Relaxed structures from a DFT study of Co(C2H4)Cl adsorbed on Al/Co-terminated CoAl(110)

They can include metastable forms and reference structures, such as a clean host or a free molecule. Learned potentials proposed many of the starting structures, and made any amorphous part.

A slab (Al32C2ClCo33H4), relaxed in rev-vdW-DF2 with the first 32 atoms held:
72
Lattice="9.8332 0 0 -3.2777 9.2708 0 0 0 22.5" pbc="T T F"
Al 0 0 6
Co 2.458 0 6
Al 4.917 0 6
Co 7.375 0 6
Co -0.819 2.318 6
Al 1.639 2.318 6
Co 4.097 2.318 6
Al 6.555 2.318 6
Al -1.639 4.635 6
Co 0.819 4.635 6
Al 3.278 4.635 6
Co 5.736 4.635 6
Co -2.458 6.953 6
Al 0 6.953 6
Co 2.458 6.953 6
Al 4.917 6.953 6
Co 0.819 1.159 8.007
Al 3.278 1.159 8.007
Co 5.736 1.159 8.007
Al 8.194 1.159 8.007
Al 0 3.477 8.007
Co 2.458 3.477 8.007
Al 4.917 3.477 8.007
Co 7.375 3.477 8.007
Co -0.819 5.794 8.007
Al 1.639 5.794 8.007
Co 4.097 5.794 8.007
Al 6.555 5.794 8.007
Al -1.639 8.112 8.007
Co 0.819 8.112 8.007
Al 3.278 8.112 8.007
Co 5.736 8.112 8.007
Co 2.476 0.008 9.992
Al 9.825 0.008 10.038
Co -0.818 2.327 9.992
Al 1.644 2.333 9.985
Co 4.104 2.307 9.987
Al 6.556 2.309 9.998
Al 3.28 4.614 9.999
Co 5.74 4.624 9.989
Co 0.79 4.661 10.019
Co 2.451 6.949 10
Al 4.919 6.947 10.026
Al -0.002 6.962 10.03
Co 7.371 6.957 10.017
Al 1.643 9.266 10.036
Co 4.114 9.253 10.011
Al -1.637 4.643 10.063
Co 5.774 1.171 11.935
Co 0.86 1.259 11.908
Co 2.444 3.442 11.926
Co 7.354 3.398 11.945
Co 4.072 5.752 11.908
Al 6.529 5.684 12.04
Co 0.811 8.07 12.037
Al -1.635 8.253 11.994
Al 3.324 1.17 12.135
Al 8.218 1.157 12.1
Al 4.886 3.446 12.147
Al -0.017 3.501 12.123
Al 1.695 5.719 12.06
Al 3.263 8.107 12.064
Co 5.723 8.075 12.059
Co -0.788 5.9 12.157
C 0.463 6.647 13.689
Co 7.315 7.071 13.713
H 0.638 7.78 13.819
H 1.312 6.121 14.178
C -0.851 6.199 14.186
Cl 5.605 8.233 14.339
H -0.832 5.257 14.751
H -1.361 7.004 14.907

A slab (Al32C2ClCo33H4, net moment 2 μB), relaxed in rev-vdW-DF2 with the first 32 atoms held:
72
Lattice="9.8332 0 0 -3.2777 9.2708 0 0 0 22.5" pbc="T T F"
Al 0 0 6
Co 2.458 0 6
Al 4.917 0 6
Co 7.375 0 6
Co -0.819 2.318 6
Al 1.639 2.318 6
Co 4.097 2.318 6
Al 6.555 2.318 6
Al -1.639 4.635 6
Co 0.819 4.635 6
Al 3.278 4.635 6
Co 5.736 4.635 6
Co -2.458 6.953 6
Al 0 6.953 6
Co 2.458 6.953 6
Al 4.917 6.953 6
Co 0.819 1.159 8.007
Al 3.278 1.159 8.007
Co 5.736 1.159 8.007
Al 8.194 1.159 8.007
Al 0 3.477 8.007
Co 2.458 3.477 8.007
Al 4.917 3.477 8.007
Co 7.375 3.477 8.007
Co -0.819 5.794 8.007
Al 1.639 5.794 8.007
Co 4.097 5.794 8.007
Al 6.555 5.794 8.007
Al -1.639 8.112 8.007
Co 0.819 8.112 8.007
Al 3.278 8.112 8.007
Co 5.736 8.112 8.007
Co 7.362 0.01 10.012
Al 9.831 0 10.013
Co -0.815 2.318 9.992
Al 1.643 2.314 10.009
Co 4.112 2.309 10.012
Al 6.567 2.334 9.983
Co 0.814 4.631 9.99
Al 3.278 4.633 10.013
Co 5.735 4.64 9.992
Al 8.192 4.632 10.017
Al -0.006 6.945 10.015
Co 7.373 6.946 9.99
Co 2.443 6.97 10.023
Al 4.912 6.956 10.009
Co -0.799 9.263 10.023
Al 1.637 9.268 10.061
Co 0.839 1.164 11.932
Co 2.449 3.456 11.934
Co 7.363 3.46 11.927
Co -0.83 5.778 11.928
Co 4.096 5.813 11.933
Co 5.721 8.097 11.934
Co 5.777 1.217 11.983
Al 8.236 1.144 12.114
Al -0.011 3.464 12.14
Al 4.889 3.51 12.115
Al 1.672 5.734 12.084
Al 6.548 5.78 12.139
Co 0.763 8.027 12.061
Al -1.706 8.123 12.084
Al 3.284 1.176 12.177
Al 3.292 8.122 12.18
Co 5.037 0.156 13.844
Cl 0.449 7.656 14.277
H 5.687 2.497 14.918
H 7.124 1.355 14.955
C 6.042 1.472 15.048
C 5.294 0.551 15.795
H 4.321 0.825 16.212
H 2.494 8.952 16.255

A slab (Al32C2ClCo33H4), relaxed in rev-vdW-DF2 with the first 32 atoms held:
72
Lattice="9.8332 0 0 -3.2777 9.2708 0 0 0 22.5" pbc="T T F"
Al 0 0 6
Co 2.458 0 6
Al 4.917 0 6
Co 7.375 0 6
Co -0.819 2.318 6
Al 1.639 2.318 6
Co 4.097 2.318 6
Al 6.555 2.318 6
Al -1.639 4.635 6
Co 0.819 4.635 6
Al 3.278 4.635 6
Co 5.736 4.635 6
Co -2.458 6.953 6
Al 0 6.953 6
Co 2.458 6.953 6
Al 4.917 6.953 6
Co 0.819 1.159 8.007
Al 3.278 1.159 8.007
Co 5.736 1.159 8.007
Al 8.194 1.159 8.007
Al 0 3.477 8.007
Co 2.458 3.477 8.007
Al 4.917 3.477 8.007
Co 7.375 3.477 8.007
Co -0.819 5.794 8.007
Al 1.639 5.794 8.007
Co 4.097 5.794 8.007
Al 6.555 5.794 8.007
Al -1.639 8.112 8.007
Co 0.819 8.112 8.007
Al 3.278 8.112 8.007
Co 5.736 8.112 8.007
Al 0.005 0.013 10.001
Co 2.457 0.002 9.986
Al 1.628 2.31 9.999
Co 4.09 2.306 9.987
Co 8.983 2.341 10.017
Co 0.82 4.636 9.989
Al 3.279 4.632 10.044
Co 5.738 4.631 10.032
Co 2.483 6.936 10.009
Co -2.448 6.964 9.986
Al 0.01 6.961 9.999
Al 4.921 6.951 10.04
Al 1.633 9.258 9.995
Co 4.097 9.27 9.984
Al 6.553 2.32 10.056
Al -1.64 4.637 10.055
Co 5.705 1.076 11.92
Co 0.806 1.175 11.932
Co 2.402 3.422 11.925
Co -0.752 5.849 11.932
Co 0.835 8.1 11.928
Co 5.771 8.176 11.918
Al 4.839 3.365 12.047
Al 6.649 5.888 12.028
Al 8.188 1.147 12.077
Al -0.002 3.49 12.09
Al 1.65 5.791 12.106
Co 4.121 5.79 12.061
Al 3.277 8.109 12.1
Al -1.608 8.156 12.146
Al 3.252 1.116 12.152
Co 7.332 3.495 12.163
Co 5.673 4.723 13.725
H 7.984 3.241 13.812
C 6.958 3.357 14.332
Cl 4.065 6.027 14.332
H 6.526 2.387 14.595
C 6.87 4.423 15.268
H 7.605 5.235 15.26
H 6.358 4.26 16.221

A slab (Al32C2ClCo33H4, net moment 2.1 μB), relaxed in rev-vdW-DF2 with the first 32 atoms held:
72
Lattice="9.8332 0 0 -3.2777 9.2708 0 0 0 22.5" pbc="T T F"
Al 0 0 6
Co 2.458 0 6
Al 4.917 0 6
Co 7.375 0 6
Co -0.819 2.318 6
Al 1.639 2.318 6
Co 4.097 2.318 6
Al 6.555 2.318 6
Al -1.639 4.635 6
Co 0.819 4.635 6
Al 3.278 4.635 6
Co 5.736 4.635 6
Co -2.458 6.953 6
Al 0 6.953 6
Co 2.458 6.953 6
Al 4.917 6.953 6
Co 0.819 1.159 8.007
Al 3.278 1.159 8.007
Co 5.736 1.159 8.007
Al 8.194 1.159 8.007
Al 0 3.477 8.007
Co 2.458 3.477 8.007
Al 4.917 3.477 8.007
Co 7.375 3.477 8.007
Co -0.819 5.794 8.007
Al 1.639 5.794 8.007
Co 4.097 5.794 8.007
Al 6.555 5.794 8.007
Al -1.639 8.112 8.007
Co 0.819 8.112 8.007
Al 3.278 8.112 8.007
Co 5.736 8.112 8.007
Co 2.445 0.003 10.021
Co -0.803 2.305 10.027
Al 1.642 2.314 10.03
Co 4.089 2.329 9.999
Al 6.56 2.315 10.002
Co 0.829 4.625 10.002
Al 3.272 4.625 10.036
Co 5.728 4.633 9.995
Al 8.182 4.646 10.008
Co 2.462 6.944 9.992
Al 4.904 6.933 9.976
Al -0.001 6.951 9.997
Co 7.358 6.972 10.011
Al 1.656 9.264 10.007
Co 4.121 9.263 10.013
Al 0.016 0.022 10.05
Co 5.771 1.17 11.925
Co 7.353 3.462 11.927
Co -0.802 5.821 11.916
Co 4.112 5.809 11.927
Co 0.824 8.082 11.92
Co 5.708 8.068 11.942
Al 3.383 1.098 12.037
Co 2.449 3.402 12.043
Al -0.082 3.545 12.051
Al 4.921 3.475 12.126
Al 1.647 5.793 12.101
Al 6.591 5.771 12.139
Al 3.252 8.128 12.137
Al 8.184 1.169 12.182
Co 0.887 1.268 12.204
Al -1.611 8.095 12.16
C 1.287 2.695 13.668
H 2.311 3.239 13.795
Co 6.437 8.984 13.795
C 1.285 1.324 14.211
H 0.522 3.333 14.16
H 2.256 0.922 14.531
H 0.531 1.189 15.021
Cl 5.658 7.842 15.386

A slab (Al32C2ClCo33H4), relaxed in rev-vdW-DF2 with the first 32 atoms held:
72
Lattice="9.8332 0 0 -3.2777 9.2708 0 0 0 22.5" pbc="T T F"
Al 0 0 6
Co 2.458 0 6
Al 4.917 0 6
Co 7.375 0 6
Co -0.819 2.318 6
Al 1.639 2.318 6
Co 4.097 2.318 6
Al 6.555 2.318 6
Al -1.639 4.635 6
Co 0.819 4.635 6
Al 3.278 4.635 6
Co 5.736 4.635 6
Co -2.458 6.953 6
Al 0 6.953 6
Co 2.458 6.953 6
Al 4.917 6.953 6
Co 0.819 1.159 8.007
Al 3.278 1.159 8.007
Co 5.736 1.159 8.007
Al 8.194 1.159 8.007
Al 0 3.477 8.007
Co 2.458 3.477 8.007
Al 4.917 3.477 8.007
Co 7.375 3.477 8.007
Co -0.819 5.794 8.007
Al 1.639 5.794 8.007
Co 4.097 5.794 8.007
Al 6.555 5.794 8.007
Al -1.639 8.112 8.007
Co 0.819 8.112 8.007
Al 3.278 8.112 8.007
Co 5.736 8.112 8.007
Al 4.911 0.006 10.033
Co -0.791 2.304 10.013
Al 1.639 2.315 10.049
Co 4.098 2.33 9.99
Al 6.559 2.335 10.006
Co 0.817 4.63 9.992
Al 3.275 4.644 9.997
Co 5.729 4.644 9.989
Al 8.188 4.622 9.987
Al 0.004 6.949 10.04
Co 7.355 6.948 9.982
Co 2.436 6.972 10.015
Al 4.908 6.958 10.038
Co -0.813 9.263 10.004
Co 4.102 9.268 9.992
Al 6.551 9.27 10.056
Co 5.758 1.208 11.914
Co 7.389 3.515 11.939
Co 2.473 3.552 11.94
Co -0.873 5.706 11.907
Co 4.049 5.783 11.934
Al 3.295 1.279 12.047
Al -1.675 7.987 11.979
Co 0.806 1.083 12.107
Al 8.146 1.215 12.059
Al 0.02 3.46 12.13
Al 4.944 3.511 12.147
Al 1.602 5.8 12.1
Al 6.499 5.799 12.124
Al 3.285 8.119 12.076
Co 0.812 8.159 12.072
Co 5.702 8.161 12.075
Co -0.816 9.186 13.702
C 0.575 0.263 14.057
C 6.171 8.397 14.079
H 0.096 1.231 14.303
Cl 0.944 8.115 14.353
H 6.576 7.479 14.523
H 5.207 8.635 14.553
H 1.403 0.191 14.939
